Relaxed structures: KTaO3/NaTaO3 on K0.5Ag0.5TaO3(001)

Each layer is strained to the substrate's lattice, and an alloy is one ordered cell. In a superlattice, the layers' middles were held while the interfaces relaxed.

A superlattice of the two layers (K11Na13O72Ta24), relaxed in r2SCAN:
120
Lattice="5.598 0 0 0 5.598 0 0 0 47.1386" pbc="T T T"
Ta 2.813 2.759 0.009
Ta 5.585 5.558 0.009
O 4.211 1.413 0.107
O 4.187 4.212 0.106
K 0 2.788 2.011
O 2.73 2.798 2.01
O 0.069 5.597 2.01
K 2.799 5.587 2.011
O 1.4 1.396 4.031
O 4.198 1.395 3.984
Ta 2.795 2.796 4.007
O 1.399 4.195 4.031
O 4.199 4.194 3.985
Ta 0.004 5.595 4.007
O 2.81 2.798 6.006
K 5.597 2.798 6.006
K 2.801 5.597 6.006
O 5.587 5.597 6.006
Ta 0 0 8.003
O 1.399 1.4 8.002
O 4.198 1.399 8.004
Ta 2.799 2.799 8.003
O 1.4 4.199 8.002
O 4.199 4.198 8.004
O 0.001 0 10.004
K 2.799 0 10.004
K 0 2.799 10.004
O 2.798 2.799 10.004
Ta 0 0 12.005
O 1.399 1.4 12.005
O 4.198 1.399 12.004
Ta 2.799 2.799 12.005
O 1.4 4.199 12.005
O 4.199 4.198 12.004
K 2.799 0 14.006
O 5.597 0 14.006
K 0 2.799 14.006
O 2.8 2.799 14.006
Ta 0.003 0.002 16.002
O 1.399 1.402 15.991
O 4.198 1.402 16.014
Ta 2.797 2.801 16.002
O 1.399 4.201 15.991
O 4.198 4.201 16.013
O 0.035 0.003 17.999
K 2.797 0.006 18.001
K 0.001 2.805 17.998
O 2.761 2.805 17.998
O 4.201 1.406 19.942
O 4.206 4.202 19.945
Ta 5.584 0.013 19.997
Ta 2.804 2.813 19.997
O 1.415 1.394 20.068
O 1.42 4.223 20.071
Na 2.787 0.052 21.948
O 5.425 0.011 21.975
K 0.009 2.819 21.971
O 2.937 2.794 21.969
O 1.49 1.346 23.777
O 1.425 4.204 23.782
Ta 0.024 0.057 23.948
Ta 2.797 2.856 23.946
O 4.267 1.444 24.141
O 4.217 4.217 24.125
Na 2.799 0.105 25.83
O 2.471 2.788 25.884
Na 0.002 2.902 25.868
O 0.341 5.58 25.888
O 4.089 1.286 27.557
O 4.312 4.085 27.564
Ta 5.584 0.104 27.819
Ta 2.815 2.903 27.82
O 1.29 1.503 28.074
O 1.512 4.299 28.078
Na 2.758 0.134 29.739
O 3.188 2.738 29.745
Na 0.042 2.933 29.739
O 5.211 5.541 29.745
O 1.329 1.469 31.4
O 1.47 4.268 31.4
Ta 0 0 31.674
Ta 2.799 2.799 31.674
O 4.128 1.33 31.948
O 4.269 4.129 31.948
O 0.39 0.029 33.607
Na 5.558 2.745 33.607
O 2.409 2.828 33.607
Na 2.839 5.544 33.607
O 4.128 1.33 35.267
O 4.269 4.129 35.267
Ta 0 0 35.54
Ta 2.799 2.799 35.54
O 1.329 1.469 35.814
O 1.47 4.268 35.814
Na 2.759 0.054 37.473
O 3.189 2.77 37.473
Na 0.04 2.853 37.473
O 5.208 5.569 37.473
O 1.274 1.538 39.137
O 1.525 4.337 39.137
Ta 2.793 2.71 39.401
Ta 0.007 5.509 39.401
O 4.06 1.277 39.67
O 4.337 4.076 39.67
O 0.362 0.097 41.33
Na 5.56 2.6 41.341
O 2.437 2.897 41.33
Na 2.838 5.399 41.341
O 4.04 1.266 43.035
O 4.358 4.065 43.036
Ta 2.774 2.696 43.258
Ta 0.026 5.495 43.258
O 1.235 1.578 43.486
O 1.565 4.377 43.487
O 5.327 0.019 45.201
Na 5.565 2.706 45.238
O 3.07 2.817 45.201
Na 2.833 5.505 45.238
O 1.402 1.401 47.014
O 1.397 4.2 47.013
